Relaxed structures: P4/nmm Bi2OS2(001) on Fm-3m SrO(100)

4 cells of Bi2OS2(001) on 5 of SrO(100), with [010] along [01-3]; the film is strained by +3.0% and +3.0% in the plane and −1.9% along its normal. The learned potential PET-MAD placed the film on the substrate, for up to three pairs of terminations. DFT then relaxed up to 6 Å on each side of the interface, with the rest of the substrate held and the rest of the film rigid, and the same atoms of each slab alone.

The interface (32 Bi, 51 O, 32 S and 35 Sr atoms), relaxed in r2SCAN+rVV10:
150
Lattice="3.6408 7.2816 0 -7.2816 3.6408 0 0 0 56" pbc="T T F"
Sr 0 0 6.612
Sr -3.641 3.641 6.612
Sr 0 3.641 6.612
Sr -3.641 7.282 6.612
Sr 0 7.282 6.612
O -1.821 1.816 6.682
O -5.462 5.457 6.682
O -1.822 5.457 6.682
O 1.819 5.457 6.682
O -1.822 9.098 6.682
O -0.001 0.001 9.163
Sr -1.82 1.822 9.162
O -3.642 3.642 9.163
O -0.001 3.642 9.163
Sr -5.461 5.463 9.162
Sr -1.82 5.463 9.162
Sr 1.821 5.463 9.162
O -3.642 7.283 9.163
O -0.001 7.283 9.163
Sr -1.82 9.104 9.162
Sr 0 0 11.743
O -1.82 1.82 11.743
Sr -3.641 3.641 11.743
Sr 0 3.641 11.743
O -5.461 5.461 11.743
O -1.82 5.461 11.743
O 1.82 5.461 11.743
Sr -3.641 7.282 11.743
Sr 0 7.282 11.743
O -1.82 9.102 11.743
O 0 0 14.317
Sr -1.82 1.82 14.317
O -3.641 3.641 14.317
O 0 3.641 14.317
Sr -5.461 5.461 14.317
Sr -1.82 5.461 14.317
Sr 1.82 5.461 14.317
O -3.641 7.282 14.317
O 0 7.282 14.317
Sr -1.82 9.102 14.317
Sr 0 0 16.892
O -1.82 1.82 16.892
Sr -3.641 3.641 16.892
Sr 0 3.641 16.892
O -5.461 5.461 16.892
O -1.82 5.461 16.892
O 1.82 5.461 16.892
Sr -3.641 7.282 16.892
Sr 0 7.282 16.892
O -1.82 9.102 16.892
Sr -1.802 1.814 19.452
O -3.649 3.631 19.476
O 0.011 3.669 19.484
Sr -5.471 5.467 19.467
Sr -1.825 5.476 19.455
Sr 1.83 5.469 19.489
O -3.663 7.289 19.489
O 0.015 7.279 19.491
Sr -1.832 9.085 19.472
O -3.632 10.906 19.492
O -1.766 1.857 21.89
Sr -3.633 3.611 21.946
O -5.481 5.446 21.946
O -1.876 5.473 21.904
Sr -0.036 3.684 22.013
Sr 0.014 7.306 22.032
O -1.804 9.046 21.97
Sr -7.238 3.653 22.065
O 1.826 5.499 22.09
Sr -3.668 7.24 22.067
S -0.652 4.887 25.121
S 0.877 8.474 25.102
S -6.137 3.183 25.28
S -4.529 6.72 25.312
Bi 0.16 2.346 25.449
Bi 1.778 5.925 25.354
Bi -1.687 7.927 25.405
Bi -3.643 4.212 25.462
S 0.084 2.274 27.918
S -3.522 4.094 27.911
S 1.892 5.92 27.88
S -1.715 7.748 27.89
Bi -2.603 1.351 29.193
Bi -6.243 3.172 29.193
Bi -0.782 4.992 29.193
Bi -4.423 6.812 29.193
O -0.802 0.449 30.406
O -4.443 2.269 30.406
O -1.71 3.178 30.405
O 1.018 4.089 30.406
O -5.351 4.999 30.405
O -2.623 5.91 30.406
O 0.111 6.819 30.405
O -3.53 8.639 30.405
Bi 0.125 2.27 31.618
Bi -3.516 4.091 31.618
Bi 1.945 5.911 31.618
Bi -1.696 7.731 31.618
S -2.629 1.361 32.93
S -6.269 3.181 32.93
S -0.808 5.002 32.93
S -4.449 6.822 32.93
Bi -2.651 1.373 35.427
Bi -6.292 3.193 35.427
Bi -0.831 5.014 35.427
Bi -4.472 6.834 35.427
S 0.149 2.245 35.719
S -3.492 4.066 35.719
S 1.97 5.886 35.719
S -1.671 7.706 35.719
S -2.596 1.329 38.741
S -6.237 3.149 38.741
S -0.776 4.97 38.741
S -4.417 6.79 38.741
Bi 0.095 2.296 39.033
Bi -3.546 4.117 39.033
Bi 1.916 5.937 39.033
Bi -1.725 7.758 39.033
S 0.102 2.276 41.529
S -3.539 4.096 41.529
S 1.922 5.917 41.529
S -1.718 7.737 41.529
Bi -2.603 1.351 42.845
Bi -6.243 3.172 42.845
Bi -0.782 4.992 42.845
Bi -4.423 6.812 42.845
O -0.802 0.449 44.058
O -4.443 2.269 44.058
O -1.71 3.178 44.057
O 1.018 4.089 44.058
O -5.351 4.999 44.057
O -2.623 5.91 44.058
O 0.111 6.819 44.057
O -3.53 8.639 44.057
Bi 0.125 2.27 45.27
Bi -3.516 4.091 45.27
Bi 1.945 5.911 45.27
Bi -1.696 7.731 45.27
S -2.629 1.362 46.554
S -6.27 3.182 46.554
S -0.809 5.002 46.554
S -4.45 6.823 46.554
Bi -2.736 1.402 49.028
Bi -6.376 3.222 49.028
Bi -0.915 5.043 49.028
Bi -4.556 6.863 49.028
S 0.242 2.199 49.266
S -3.398 4.019 49.266
S 2.063 5.84 49.266
S -1.578 7.66 49.266

The strained slab of P4/nmm Bi2OS2(001) alone (32 Bi, 16 O and 32 S atoms), relaxed in r2SCAN+rVV10:
80
Lattice="3.6408 7.2816 0 -7.2816 3.6408 0 0 0 38.4" pbc="T T F"
S -6.127 3.123 7.165
S -0.665 4.944 7.165
S -4.563 6.677 7.161
S 0.898 8.498 7.162
Bi 0.137 2.414 7.404
Bi -3.687 4.172 7.402
Bi 1.774 5.993 7.402
Bi -1.683 7.875 7.403
S 0.09 2.289 9.879
S -3.561 4.107 9.877
S 1.901 5.928 9.876
S -1.731 7.751 9.878
Bi -2.614 1.362 11.169
Bi -6.255 3.183 11.169
Bi -0.793 5.003 11.169
Bi -4.434 6.823 11.169
O -0.813 0.46 12.381
O -4.454 2.28 12.381
O -1.721 3.189 12.38
O 1.007 4.1 12.381
O -5.362 5.01 12.38
O -2.634 5.921 12.381
O 0.099 6.83 12.38
O -3.541 8.65 12.38
Bi 0.113 2.281 13.593
Bi -3.527 4.102 13.593
Bi 1.934 5.922 13.593
Bi -1.707 7.742 13.593
S -2.64 1.372 14.905
S -6.28 3.192 14.905
S -0.819 5.013 14.905
S -4.46 6.833 14.905
Bi -2.662 1.384 17.403
Bi -6.303 3.204 17.403
Bi -0.842 5.025 17.403
Bi -4.483 6.845 17.403
S 0.138 2.256 17.695
S -3.503 4.077 17.695
S 1.958 5.897 17.695
S -1.682 7.718 17.695
S -2.608 1.34 20.716
S -6.248 3.16 20.716
S -0.787 4.981 20.716
S -4.428 6.801 20.716
Bi 0.084 2.308 21.008
Bi -3.557 4.128 21.008
Bi 1.905 5.948 21.008
Bi -1.736 7.769 21.008
S 0.091 2.287 23.505
S -3.55 4.107 23.505
S 1.911 5.928 23.505
S -1.73 7.748 23.505
Bi -2.614 1.362 24.821
Bi -6.255 3.183 24.821
Bi -0.793 5.003 24.821
Bi -4.434 6.823 24.821
O -0.813 0.46 26.034
O -4.454 2.28 26.034
O -1.721 3.189 26.033
O 1.007 4.1 26.034
O -5.362 5.01 26.033
O -2.634 5.921 26.034
O 0.099 6.83 26.033
O -3.541 8.65 26.033
Bi 0.113 2.281 27.246
Bi -3.527 4.102 27.246
Bi 1.934 5.922 27.246
Bi -1.707 7.742 27.246
S -2.641 1.373 28.529
S -6.281 3.193 28.529
S -0.82 5.013 28.529
S -4.461 6.834 28.529
Bi -2.747 1.413 31.004
Bi -6.388 3.233 31.004
Bi -0.926 5.054 31.004
Bi -4.567 6.874 31.004
S 0.231 2.21 31.241
S -3.41 4.03 31.241
S 2.052 5.851 31.241
S -1.589 7.671 31.241
